Relaxed structures: K(110) on Al-ended LiAlO2(101) (γ-LiAlO2 structure)

The metal film is strained to fit the substrate, and the learned potential PET-MAD placed it. DFT then relaxed the substrate's upper half and the film's two nearest planes, with the rest of the film rigid.

The interface (36 Al, 24 K, 36 Li and 72 O atoms), relaxed in r2SCAN+rVV10:
168
Lattice="8.0807 -5.1427 0 8.0807 10.2854 0 0 0 35.423" pbc="T T F"
Li 9.584 -2.562 5.5
Li 9.584 2.581 5.5
Li 9.584 7.723 5.5
O 8.494 -3.87 6.081
O 8.495 1.273 6.081
O 8.494 6.416 6.081
Li 8.352 -0.589 6.254
Li 8.352 4.554 6.254
Li 8.352 9.696 6.254
O 2.056 -1.148 6.477
O 10.137 -1.148 6.477
O 10.137 3.995 6.477
Li 2.047 0.66 6.793
Li 10.128 0.66 6.793
Li 10.128 5.803 6.793
Li 5.678 -0.898 7.146
Li 5.678 4.245 7.146
Li 13.758 4.245 7.146
O 5.776 1.044 7.212
O 5.776 6.187 7.212
O 13.856 6.187 7.212
Al 7.399 -3.447 7.369
Al 7.399 1.695 7.369
Al 7.399 6.838 7.369
O 7.33 -1.665 7.586
O 7.33 3.477 7.586
O 7.33 8.62 7.586
Al 2.741 -1.69 7.976
O 3.009 1.705 7.983
O 11.09 1.705 7.983
Al 2.741 3.452 7.976
Al 10.822 3.452 7.976
O 11.09 6.848 7.983
O 4.24 -0.852 8.418
Al 4.511 0.915 8.41
Al 12.592 0.915 8.41
O 4.24 4.291 8.418
O 12.321 4.291 8.418
Al 12.592 6.058 8.41
O 8.052 -4.273 8.824
O 8.052 0.87 8.824
O 8.052 6.012 8.824
Al 8.032 -0.891 9.026
Al 8.032 4.252 9.026
Al 8.032 9.395 9.026
O 9.645 -1.52 9.306
O 9.645 3.623 9.306
O 9.645 8.765 9.306
Li 1.597 1.633 9.478
Li 9.677 1.633 9.478
Li 9.677 6.775 9.478
Li 5.18 -1.602 9.969
O 5.033 1.492 9.987
O 13.114 1.492 9.987
Li 5.18 3.541 9.969
Li 13.261 3.541 9.969
O 13.114 6.635 9.987
Li 6.842 -4.16 10.406
O 6.989 -1.081 10.438
Li 6.842 0.983 10.406
O 6.989 4.062 10.438
O 15.07 4.062 10.438
Li 6.842 6.126 10.406
Li 2.348 -0.959 10.96
Li 10.429 -0.959 10.96
Li 10.429 4.184 10.96
O 2.381 1.067 11.124
O 10.461 1.067 11.124
O 10.461 6.21 11.124
Al 4.003 1.671 11.402
Al 12.084 1.671 11.402
Al 12.084 6.813 11.402
O 3.945 -1.73 11.753
O 3.947 3.413 11.751
O 12.027 3.413 11.751
O 7.758 -3.422 11.942
O 7.757 1.72 11.943
O 7.759 6.863 11.943
Al 7.537 -1.679 11.994
Al 7.536 3.464 11.994
Al 7.537 8.607 11.993
O 9.028 -0.852 12.412
Al 1.161 0.9 12.37
Al 9.241 0.899 12.37
O 9.028 4.29 12.412
Al 9.241 6.041 12.37
O 9.029 9.434 12.413
O 4.736 0.848 12.783
O 4.736 5.99 12.781
O 12.819 5.991 12.781
Al 4.733 -0.874 13.086
Al 4.732 4.268 13.085
Al 12.814 4.269 13.084
O 6.351 -1.494 13.289
O 6.35 3.649 13.289
O 14.431 3.649 13.288
Li 6.392 -3.512 13.544
Li 6.389 1.632 13.549
Li 6.389 6.774 13.545
Li 10.164 -1.733 13.608
Li 10.167 3.406 13.603
Li 10.171 8.546 13.599
O 1.945 1.542 13.782
O 10.024 1.539 13.784
O 10.027 6.679 13.785
Li 11.803 1.156 14.449
Li 11.809 6.301 14.449
Li 3.723 1.159 14.451
O 3.749 -1.026 14.643
O 3.748 4.121 14.644
O 11.83 4.123 14.642
Li 7.458 -0.906 14.857
Li 7.459 4.234 14.855
Li 7.461 9.377 14.854
O 7.524 -4.067 14.99
O 7.522 1.078 14.997
O 7.523 6.218 14.989
Al 9.108 -3.438 15.291
Al 9.107 1.704 15.294
Al 9.107 6.845 15.293
O 9.149 -1.69 15.475
O 9.149 3.452 15.476
O 9.147 8.592 15.477
O 4.968 1.727 15.733
O 13.049 1.727 15.726
O 13.05 6.866 15.736
Al 2.428 -0.782 16.041
Al 10.507 -0.778 16.045
Al 10.509 4.364 16.042
Al 4.785 -1.74 16.1
Al 4.785 3.405 16.1
Al 12.867 3.405 16.095
O 6.21 -0.82 16.311
O 6.211 4.324 16.311
O 14.295 4.321 16.309
O 1.984 0.821 16.421
O 10.063 0.824 16.428
Al 6.412 0.942 16.413
O 10.058 5.964 16.431
Al 6.413 6.085 16.405
Al 14.499 6.082 16.409
O 3.489 -1.433 17.239
O 3.49 3.713 17.24
O 11.574 3.714 17.237
K 7.935 -1.441 18.201
K 7.956 3.716 18.195
K 7.952 8.832 18.189
K 3.601 1.249 18.365
K 11.698 1.253 18.367
K 11.708 6.378 18.365
K 6.612 1.309 21.976
K 6.925 -4.098 22.102
K 6.655 6.374 22.18
K 10.559 -1.28 22.355
K 2.936 -1.469 22.459
K 10.65 3.807 22.577
K 6.429 -1.222 26.116
K 11.816 0.492 26.116
K 2.389 1.349 26.116
K 7.776 3.064 26.116
K 13.163 4.778 26.116
K 9.123 7.349 26.116
K 7.776 -4.65 29.865
K 3.735 -2.079 29.865
K 9.123 -0.365 29.865
K 5.082 2.207 29.865
K 10.469 3.921 29.865
K 6.429 6.492 29.865

The strained film alone (24 K atoms), relaxed in r2SCAN+rVV10:
24
Lattice="8.0807 -5.1427 0 8.0807 10.2854 0 0 0 35.423" pbc="T T F"
K 7.749 -1.373 18.37
K 7.807 3.787 18.386
K 7.855 8.826 18.382
K 3.633 1.226 18.471
K 11.76 1.229 18.526
K 11.837 6.292 18.505
K 6.614 1.305 22.1
K 6.979 -4.105 22.194
K 10.6 -1.281 22.224
K 2.951 -1.495 22.308
K 6.661 6.372 22.289
K 10.683 3.807 22.392
K 6.429 -1.222 26.116
K 11.816 0.492 26.116
K 2.389 1.349 26.116
K 7.776 3.064 26.116
K 13.163 4.778 26.116
K 9.123 7.349 26.116
K 7.776 -4.65 29.865
K 3.735 -2.079 29.865
K 9.123 -0.365 29.865
K 5.082 2.207 29.865
K 10.469 3.921 29.865
K 6.429 6.492 29.865

The substrate's slab alone (36 Al, 36 Li and 72 O atoms), relaxed in r2SCAN+rVV10:
144
Lattice="8.0807 -5.1427 0 8.0807 10.2854 0 0 0 35.423" pbc="T T F"
Li 9.584 -2.562 5.5
Li 9.584 2.581 5.5
Li 9.584 7.723 5.5
O 8.494 -3.87 6.081
O 8.495 1.273 6.081
O 8.494 6.416 6.081
Li 8.352 -0.589 6.254
Li 8.352 4.554 6.254
Li 8.352 9.696 6.254
O 2.056 -1.148 6.477
O 10.137 -1.148 6.477
O 10.137 3.995 6.477
Li 2.047 0.66 6.793
Li 10.128 0.66 6.793
Li 10.128 5.803 6.793
Li 5.678 -0.898 7.146
Li 5.678 4.245 7.146
Li 13.758 4.245 7.146
O 5.776 1.044 7.212
O 5.776 6.187 7.212
O 13.856 6.187 7.212
Al 7.399 -3.447 7.369
Al 7.399 1.695 7.369
Al 7.399 6.838 7.369
O 7.33 -1.665 7.586
O 7.33 3.477 7.586
O 7.33 8.62 7.586
Al 2.741 -1.69 7.976
O 3.009 1.705 7.983
O 11.09 1.705 7.983
Al 2.741 3.452 7.976
Al 10.822 3.452 7.976
O 11.09 6.848 7.983
O 4.24 -0.852 8.418
Al 4.511 0.915 8.41
Al 12.592 0.915 8.41
O 4.24 4.291 8.418
O 12.321 4.291 8.418
Al 12.592 6.058 8.41
O 8.052 -4.273 8.824
O 8.052 0.87 8.824
O 8.052 6.012 8.824
Al 8.032 -0.891 9.026
Al 8.032 4.252 9.026
Al 8.032 9.395 9.026
O 9.645 -1.52 9.306
O 9.645 3.623 9.306
O 9.645 8.765 9.306
Li 1.597 1.633 9.478
Li 9.677 1.633 9.478
Li 9.677 6.775 9.478
Li 5.18 -1.602 9.969
O 5.033 1.492 9.987
O 13.114 1.492 9.987
Li 5.18 3.541 9.969
Li 13.261 3.541 9.969
O 13.114 6.635 9.987
Li 6.842 -4.16 10.406
O 6.989 -1.081 10.438
Li 6.842 0.983 10.406
O 6.989 4.062 10.438
O 15.07 4.062 10.438
Li 6.842 6.126 10.406
Li 2.348 -0.959 10.96
Li 10.429 -0.959 10.96
Li 10.429 4.184 10.96
O 2.381 1.067 11.124
O 10.461 1.067 11.124
O 10.461 6.21 11.124
Al 4.003 1.671 11.402
Al 12.084 1.671 11.402
Al 12.084 6.813 11.402
O 3.99 -1.72 11.62
O 3.99 3.423 11.62
O 12.071 3.423 11.62
O 7.775 -3.424 11.935
O 7.775 1.719 11.935
O 7.775 6.862 11.935
Al 7.569 -1.665 11.981
Al 7.569 3.478 11.981
Al 7.569 8.621 11.981
O 9.06 -0.865 12.425
Al 1.17 0.89 12.404
Al 9.25 0.89 12.404
O 9.06 4.278 12.425
Al 9.25 6.033 12.404
O 9.06 9.421 12.425
O 4.697 0.848 12.796
O 12.777 0.849 12.796
O 12.777 5.991 12.796
Al 4.698 -0.912 13.008
Al 4.698 4.231 13.008
Al 12.779 4.231 13.008
O 6.336 -1.492 13.225
O 6.336 3.65 13.225
O 14.417 3.65 13.225
Li 6.371 -3.526 13.284
Li 6.371 1.617 13.284
Li 6.371 6.759 13.284
Li 10.016 -1.641 13.914
Li 10.016 3.502 13.914
Li 10.016 8.645 13.914
O 1.721 1.462 13.975
O 9.801 1.462 13.975
O 9.802 6.604 13.975
Li 3.493 0.964 14.427
Li 11.573 0.964 14.427
Li 11.573 6.107 14.427
O 3.704 -1.086 14.459
O 3.704 4.057 14.459
O 11.785 4.057 14.459
O 7.117 -3.696 15.026
Li 7.043 -1.596 15.018
O 7.117 1.446 15.026
Li 7.043 3.546 15.018
O 7.117 6.589 15.026
Li 7.043 8.689 15.018
Al 8.811 -3.441 15.426
Al 8.811 1.701 15.426
Al 8.811 6.844 15.426
O 8.881 -1.691 15.581
O 8.881 3.452 15.581
O 8.881 8.595 15.581
O 4.474 1.711 15.896
O 12.554 1.711 15.896
O 12.554 6.854 15.896
Al 5.866 0.768 15.961
Al 5.866 5.91 15.961
Al 13.947 5.91 15.961
Al 4.265 -1.702 16.06
Al 4.265 3.441 16.06
Al 12.346 3.441 16.06
O 5.83 -0.893 16.264
O 5.83 4.25 16.264
O 13.911 4.25 16.264
Al 1.642 -0.741 16.747
Al 9.723 -0.741 16.747
Al 9.723 4.401 16.747
O 1.066 0.83 16.854
O 9.146 0.83 16.854
O 9.146 5.973 16.854
O 3.124 -1.293 17.268
O 3.124 3.85 17.268
O 11.205 3.85 17.268

The strained film alone (24 K atoms), relaxed in r2SCAN+rVV10:
24
Lattice="8.0807 -5.1427 0 8.0807 10.2854 0 0 0 35.423" pbc="T T F"
K 8.565 -4.218 19.592
K 4.525 -1.647 19.592
K 9.912 0.068 19.592
K 5.872 2.639 19.592
K 11.259 4.353 19.592
K 7.218 6.925 19.592
K 7.212 -0.794 23.242
K 12.599 0.92 23.242
K 3.172 1.777 23.242
K 8.559 3.491 23.242
K 13.946 5.205 23.242
K 9.906 7.777 23.242
K 8.56 -4.223 27.015
K 4.52 -1.651 27.015
K 9.907 0.063 27.015
K 5.867 2.634 27.015
K 11.254 4.349 27.015
K 7.214 6.92 27.015
K 7.214 -0.794 30.764
K 12.601 0.92 30.764
K 3.173 1.777 30.764
K 8.56 3.491 30.764
K 13.947 5.206 30.764
K 9.907 7.777 30.764
